Relaxed structures from a DFT study of interstitial H in amorphous InGaZnO4

They can include metastable forms and reference structures, such as a clean host or a free molecule. Learned potentials proposed many of the starting structures, and made any amorphous part.

A periodic cell (24 Ga, 1 H, 24 In, 96 O and 24 Zn atoms, charge -1), relaxed in r2SCAN:
169
Lattice="12.9591 0 0 0 12.9591 0 0 0 12.9591" pbc="T T T"
O 7.533 0.492 0.045
O 10.438 0.649 0.218
Zn 1.155 10.254 0.205
O 3.379 5.888 0.341
In 5.416 6.254 0.361
Zn 11.279 9.854 0.486
In 10.307 2.686 0.581
In 12.071 6.954 0.903
Zn 8.816 8.283 0.864
O 0.467 0.974 1.232
O 7.668 6.801 1.192
O 2.727 9.737 1.194
Zn 11.821 12.796 1.217
O 9.517 4.454 1.315
O 12.616 10.994 1.344
O 6.641 2.562 1.494
In 4.343 11.067 1.534
In 2.601 4.396 1.605
O 10.547 8.372 1.567
O 6.005 9.587 1.597
O 8.929 11.451 1.559
O 3.467 12.937 1.657
Ga 7.097 0.824 1.831
O 4.029 2.979 2.087
Ga 7.339 10.802 2.161
Zn 1.639 12.647 2.212
O 5.656 5.403 2.257
O 0.805 7.069 2.253
O 0.695 4.04 2.393
O 6.171 12.259 2.356
O 11.013 2.531 2.591
Ga 5.688 3.597 2.676
In 2.297 8.378 2.669
Ga 3.719 1.367 2.847
O 11.465 5.981 2.917
Ga 7.621 6.217 2.963
O 8.434 0.951 3.093
In 0.014 2.164 3.08
O 4.158 7.685 3.077
Zn 9.726 12.409 3.2
O 11.601 12.527 3.209
In 10.14 4.294 3.339
Ga 0.337 5.615 3.272
Ga 12.491 10.9 3.259
O 1.989 1.286 3.536
O 1.333 11.23 3.473
O 2.895 5.283 3.589
O 8.065 4.54 3.663
Zn 10.68 7.813 3.652
O 7.555 9.86 3.681
In 5.594 9.013 3.752
O 4.207 10.662 3.761
Ga 4.63 6.021 3.886
O 5.099 1.288 4.105
O 6.361 6.982 4.145
O 8.876 7.186 4.093
O 11.876 9.395 4.08
O 5.37 4.141 4.473
Zn 4.997 12.313 4.491
O 1.933 8.838 4.717
Ga 2.467 10.749 4.929
In 7.877 0.918 5.039
O 0.529 5.461 5.082
O 9.147 11.937 5.066
O 0.099 1.996 5.154
Zn 7.167 4.44 5.346
O 10.815 3.969 5.361
Zn 7.908 10.48 5.447
O 3.089 12.548 5.394
Ga 1.797 1.236 5.461
Ga 7.622 7.585 5.503
In 2.435 4.765 5.606
O 11.362 7.158 5.644
O 4.096 6.315 5.819
O 6.321 9.03 5.843
O 6.571 12.309 5.777
In 4.889 2.544 5.95
O 2.831 2.744 5.86
Ga 11.836 5.364 5.931
In 12.92 8.943 5.878
O 7.026 2.576 6.046
Zn 11.437 2.036 6.197
O 0.913 10.822 6.284
In 3.007 8.033 6.435
O 9.429 1.34 6.499
O 7.111 6.021 6.549
O 8.78 8.819 6.468
O 3.607 10.055 6.549
O 11.627 12.9 6.499
Ga 9.913 12.444 6.677
Ga 10.322 7.901 6.973
O 1.468 0.487 7.244
O 1.163 7.932 7.31
Ga 0.102 12.129 7.25
O 11.425 9.325 7.375
In 3.295 12.087 7.446
O 4.702 0.955 7.469
O 4.838 4.174 7.524
Ga 5.346 6.008 7.455
Ga 6.2 12.735 7.538
Zn 8.132 2.282 7.683
O 2.144 5.106 7.686
O 12.219 5.299 7.704
In 5.493 9.461 7.697
O 8.984 11.605 8.018
O 4.411 7.645 8.116
O 9.651 6.735 8.198
O 12.374 2.286 8.26
Zn 8.133 5.562 8.324
Zn 8.649 9.696 8.337
O 5.22 11.405 8.297
O 7.154 0.842 8.652
Ga 3.355 4.175 8.688
In 0.812 6.426 8.689
Zn 1.323 1.694 8.794
O 8.505 3.737 8.785
Ga 12.176 3.958 8.917
O 12.439 12.023 9.032
O 6.355 5.957 9.099
O 7.001 9.076 9.111
Zn 11.807 9.474 9.238
O 2.985 2.472 9.254
O 2.454 11.812 9.283
H 1.192 9.656 9.389
Zn 11.706 0.844 9.546
Zn 8.637 12.869 9.525
In 4.903 1.589 9.554
O 12.224 7.466 9.804
O 9.917 1.342 9.872
O 9.907 9.208 9.873
O 10.835 4.383 10.143
O 0.5 4.608 10.14
O 0.561 9.857 10.098
Ga 9.43 3.103 10.228
O 3.879 5.047 10.219
In 10.292 6.889 10.201
Zn 6.926 7.509 10.247
In 3.822 8.241 10.258
Ga 0.898 11.899 10.308
O 2.048 7.123 10.393
Zn 5.819 4.663 10.47
O 0.53 0.895 10.59
O 6.065 2.764 10.703
O 4.833 12.935 10.765
O 8.426 6.508 10.909
In 3.719 11.163 10.871
O 8.178 11.799 11.101
Ga 9.072 10.13 11.217
Zn 0.496 7.884 11.298
Ga 12.125 4.823 11.638
In 2.288 5.237 11.57
O 5.443 7.673 11.691
Zn 6.334 12.468 11.809
O 1.805 11.549 11.894
O 8.836 3.231 11.957
O 10.377 10.977 12.211
O 6.546 4.842 12.332
O 10.783 6.113 12.26
In 0.796 1.978 12.372
O 12.012 3.143 12.392
O 8.019 9.186 12.365
Zn 6.862 2.802 12.462
O 0.425 5.94 12.47
O 5.147 10.982 12.472
Zn 6.084 9.293 12.583
O 2.175 3.426 12.667
In 8.627 5.372 12.66
O 12.826 8.748 12.835
Ga 9.141 12.365 12.823

A periodic cell (24 Ga, 1 H, 24 In, 96 O and 24 Zn atoms, charge -1), relaxed in HSE06:
169
Lattice="12.9591 0 0 0 12.9591 0 0 0 12.9591" pbc="T T T"
O 7.519 0.5 0.05
O 10.424 0.649 0.239
Zn 1.167 10.245 0.205
O 3.388 5.865 0.325
In 5.417 6.225 0.335
Zn 11.306 9.854 0.485
In 10.326 2.684 0.567
Zn 8.823 8.271 0.849
In 12.086 6.96 0.892
O 0.46 0.986 1.24
O 7.69 6.782 1.19
O 2.716 9.741 1.233
Zn 11.819 12.801 1.238
O 9.526 4.432 1.3
O 12.635 10.995 1.349
O 6.633 2.568 1.502
O 10.561 8.363 1.545
In 4.327 11.069 1.542
In 2.608 4.4 1.597
O 5.981 9.595 1.609
O 8.887 11.456 1.562
O 3.454 12.931 1.668
Ga 7.09 0.834 1.835
O 4.018 2.976 2.07
O 5.64 5.415 2.241
Ga 7.299 10.819 2.164
Zn 1.63 12.658 2.234
O 0.809 7.076 2.255
O 6.147 12.277 2.342
O 0.714 4.052 2.389
O 11.042 2.545 2.574
Ga 5.665 3.611 2.655
In 2.294 8.378 2.691
Ga 3.715 1.37 2.841
O 11.472 5.978 2.9
Ga 7.639 6.244 2.966
O 8.41 0.942 3.112
In 0.034 2.192 3.077
O 4.142 7.7 3.125
Zn 9.692 12.385 3.209
O 11.565 12.486 3.203
In 10.159 4.29 3.318
Ga 0.34 5.621 3.264
Ga 12.489 10.892 3.261
O 1.994 1.299 3.538
O 1.316 11.253 3.504
O 2.91 5.274 3.587
Zn 10.69 7.809 3.649
O 8.11 4.587 3.67
O 7.512 9.891 3.688
In 5.58 9.024 3.766
O 4.202 10.669 3.768
Ga 4.632 6.027 3.884
O 5.072 1.295 4.11
O 6.359 6.986 4.134
O 8.862 7.243 4.086
O 11.892 9.386 4.091
O 5.38 4.142 4.454
Zn 4.99 12.321 4.502
O 1.925 8.851 4.724
Ga 2.46 10.753 4.938
In 7.876 0.916 5.053
O 0.103 1.982 5.136
O 0.536 5.447 5.067
O 9.144 11.93 5.085
O 10.836 3.967 5.337
Zn 7.17 4.438 5.323
Zn 7.927 10.463 5.449
O 3.085 12.545 5.41
Ga 1.805 1.248 5.462
Ga 7.61 7.589 5.504
In 2.442 4.775 5.602
O 11.354 7.14 5.642
O 2.84 2.76 5.847
O 4.088 6.324 5.822
O 6.317 9.023 5.85
O 6.569 12.338 5.78
In 4.889 2.55 5.944
Ga 11.849 5.357 5.924
In 12.922 8.954 5.89
O 7.02 2.577 6.038
Zn 11.438 2.031 6.175
O 0.908 10.823 6.305
In 3.009 8.038 6.43
O 9.42 1.336 6.492
O 7.106 6.023 6.541
O 8.776 8.808 6.482
O 11.621 12.908 6.513
O 3.6 10.046 6.551
Ga 9.91 12.45 6.685
Ga 10.319 7.883 6.968
O 1.474 0.496 7.236
O 1.168 7.914 7.291
Ga 0.106 12.149 7.25
O 11.426 9.295 7.375
In 3.296 12.081 7.446
O 4.702 0.971 7.48
O 4.829 4.187 7.511
Ga 5.347 6.013 7.455
Ga 6.189 12.751 7.536
Zn 8.118 2.279 7.683
O 2.14 5.102 7.678
O 12.23 5.296 7.696
In 5.493 9.457 7.698
O 9.012 11.597 8.03
O 4.414 7.65 8.116
O 9.65 6.738 8.212
O 12.391 2.296 8.282
Zn 8.134 5.553 8.312
O 5.218 11.402 8.258
Zn 8.653 9.689 8.352
O 7.167 0.829 8.643
Ga 3.352 4.174 8.675
In 0.818 6.427 8.679
Zn 1.327 1.684 8.805
O 8.519 3.731 8.779
Ga 12.187 3.969 8.917
O 12.463 12.049 9.032
O 6.361 5.951 9.097
O 6.991 9.074 9.108
O 2.988 2.475 9.246
Zn 11.8 9.447 9.239
O 2.467 11.826 9.28
H 1.183 9.662 9.37
Zn 8.644 12.865 9.528
Zn 11.721 0.858 9.56
In 4.871 1.574 9.571
O 12.221 7.449 9.801
O 9.926 1.342 9.877
O 9.903 9.208 9.896
O 10.845 4.378 10.14
O 0.503 4.625 10.138
O 0.555 9.86 10.075
Ga 9.444 3.101 10.22
O 3.868 5.029 10.214
In 10.293 6.882 10.206
Zn 6.93 7.502 10.251
In 3.819 8.244 10.256
Ga 0.911 11.896 10.3
O 2.06 7.119 10.381
Zn 5.809 4.645 10.459
O 0.546 0.891 10.618
O 6.037 2.746 10.703
O 4.842 12.905 10.744
O 8.441 6.523 10.938
In 3.719 11.148 10.866
O 8.186 11.803 11.117
Ga 9.072 10.134 11.238
Zn 0.497 7.862 11.29
Ga 12.133 4.826 11.634
In 2.289 5.229 11.562
O 5.432 7.668 11.697
Zn 6.329 12.451 11.819
O 8.846 3.23 11.945
O 1.817 11.518 11.875
O 10.364 10.976 12.239
O 6.558 4.835 12.319
O 10.799 6.108 12.256
In 0.796 1.982 12.384
O 12.021 3.145 12.384
O 8.008 9.196 12.374
Zn 6.874 2.791 12.451
O 0.433 5.943 12.465
O 5.127 10.98 12.483
Zn 6.07 9.291 12.596
O 2.16 3.43 12.665
In 8.633 5.356 12.66
O 12.84 8.741 12.824
Ga 9.13 12.369 12.838

A periodic cell (24 Ga, 24 In, 96 O and 24 Zn atoms), relaxed in r2SCAN:
168
Lattice="12.9591 0 0 0 12.9591 0 0 0 12.9591" pbc="T T T"
O 7.567 0.45 0.069
O 10.445 0.616 0.213
Zn 1.137 10.275 0.238
O 3.384 5.839 0.305
In 5.412 6.25 0.386
Zn 11.336 9.785 0.414
In 10.287 2.654 0.59
Zn 8.799 8.303 0.772
In 12.099 6.929 0.882
O 7.655 6.821 1.166
O 2.744 9.759 1.177
Zn 11.827 12.78 1.219
O 0.454 0.979 1.258
O 9.548 4.464 1.295
O 12.574 10.97 1.341
O 6.658 2.562 1.483
O 10.519 8.338 1.502
O 6.017 9.62 1.535
In 2.584 4.361 1.6
In 4.351 11.071 1.573
O 8.933 11.415 1.599
O 3.474 12.948 1.585
Ga 7.103 0.822 1.833
O 4.05 2.978 2.079
Ga 7.329 10.815 2.19
Zn 1.649 12.661 2.187
O 5.679 5.395 2.259
O 0.82 7.057 2.273
O 6.155 12.265 2.344
O 0.708 4.011 2.439
O 11.009 2.518 2.597
In 2.301 8.379 2.64
Ga 5.704 3.591 2.676
Ga 3.739 1.356 2.816
O 11.466 5.985 2.916
Ga 7.638 6.242 2.952
O 4.176 7.675 3.016
O 8.429 0.945 3.1
In 0.012 2.135 3.103
Ga 12.488 10.904 3.25
Zn 9.743 12.42 3.214
O 11.616 12.539 3.213
In 10.161 4.293 3.329
Ga 0.332 5.605 3.272
O 1.337 11.246 3.443
O 2.032 1.268 3.544
O 2.918 5.267 3.587
Zn 10.68 7.812 3.618
O 8.093 4.568 3.657
O 7.486 9.87 3.711
In 5.566 9.002 3.776
O 4.208 10.671 3.776
Ga 4.639 6.012 3.864
O 5.106 1.278 4.093
O 8.866 7.226 4.085
O 11.878 9.391 4.059
O 6.361 6.972 4.151
O 5.4 4.142 4.475
Zn 4.981 12.318 4.543
O 1.967 8.877 4.687
Ga 2.443 10.784 4.923
In 7.886 0.917 5.053
O 0.526 5.472 5.084
O 9.142 11.952 5.069
O 0.151 2.002 5.169
Zn 7.21 4.44 5.342
O 10.839 3.969 5.362
O 3.108 12.539 5.447
Ga 1.845 1.238 5.475
Ga 7.616 7.598 5.506
Zn 7.907 10.497 5.457
In 2.414 4.773 5.599
O 11.344 7.171 5.636
O 4.107 6.325 5.803
O 6.572 12.291 5.794
In 4.904 2.545 5.921
O 2.849 2.766 5.9
Ga 11.833 5.386 5.939
O 6.276 8.991 5.87
In 12.905 8.952 5.86
O 7.035 2.582 6.047
Zn 11.468 2.073 6.192
O 0.909 10.836 6.25
In 2.985 8.056 6.401
O 11.629 12.928 6.389
O 9.425 1.359 6.521
O 8.763 8.847 6.463
O 7.124 6.022 6.585
O 3.603 10.067 6.612
Ga 9.928 12.47 6.673
Ga 10.321 7.935 6.966
O 1.135 7.863 7.211
Ga 0.085 12.165 7.184
O 1.501 0.472 7.272
Ga 5.349 5.998 7.34
O 11.42 9.359 7.365
O 4.701 0.969 7.457
In 3.255 12.056 7.54
Ga 6.186 12.738 7.539
O 4.876 4.168 7.56
Zn 8.154 2.326 7.688
O 2.197 5.172 7.704
O 12.24 5.309 7.707
In 5.47 9.509 7.709
O 8.981 11.637 8.007
O 4.38 7.664 8.063
O 12.403 2.302 8.233
O 9.659 6.756 8.179
Zn 8.647 9.727 8.312
Zn 8.098 5.661 8.444
O 5.205 11.446 8.371
O 7.129 0.87 8.65
Ga 3.345 4.142 8.659
In 0.8 6.468 8.7
Zn 1.342 1.652 8.844
O 8.388 3.795 8.827
Ga 12.192 3.962 8.91
O 12.403 12.079 8.929
O 6.98 9.135 9.116
O 6.173 6.121 9.156
Zn 11.848 9.61 9.205
O 3.02 2.468 9.276
Zn 11.688 0.881 9.507
In 5.03 1.7 9.463
O 2.47 11.832 9.457
Zn 8.636 12.895 9.51
O 9.89 1.389 9.805
O 12.284 7.523 9.798
O 9.875 9.193 9.831
O 10.828 4.377 10.111
In 4.143 7.114 10.073
Ga 9.398 3.134 10.217
O 0.492 4.633 10.156
In 10.356 6.926 10.164
O 3.851 5.032 10.253
Ga 0.763 11.813 10.321
Zn 6.014 4.669 10.423
O 2.083 7.154 10.428
Zn 7.123 7.694 10.375
O 0.228 10.062 10.443
O 0.492 0.885 10.562
O 6.176 2.825 10.672
O 8.443 6.37 10.741
O 4.922 0.319 10.947
Zn 0.602 8.28 11.137
O 8.168 11.794 11.072
Ga 9.04 10.122 11.161
In 3.513 11.883 11.259
In 2.145 5.187 11.624
O 5.415 7.686 11.648
Ga 12.062 4.778 11.65
Zn 6.404 12.449 11.782
O 8.832 3.237 11.96
O 1.637 11.793 12.073
O 10.759 6.143 12.205
O 7.929 9.04 12.169
O 10.294 10.898 12.246
O 11.945 3.065 12.329
O 6.567 4.89 12.323
In 0.748 1.935 12.37
O 5.048 11.019 12.386
Zn 6.866 2.832 12.476
Zn 6.004 9.344 12.539
In 8.66 5.381 12.634
O 0.368 5.699 12.649
O 2.177 3.345 12.666
O 12.921 8.668 12.892
Ga 9.153 12.323 12.865
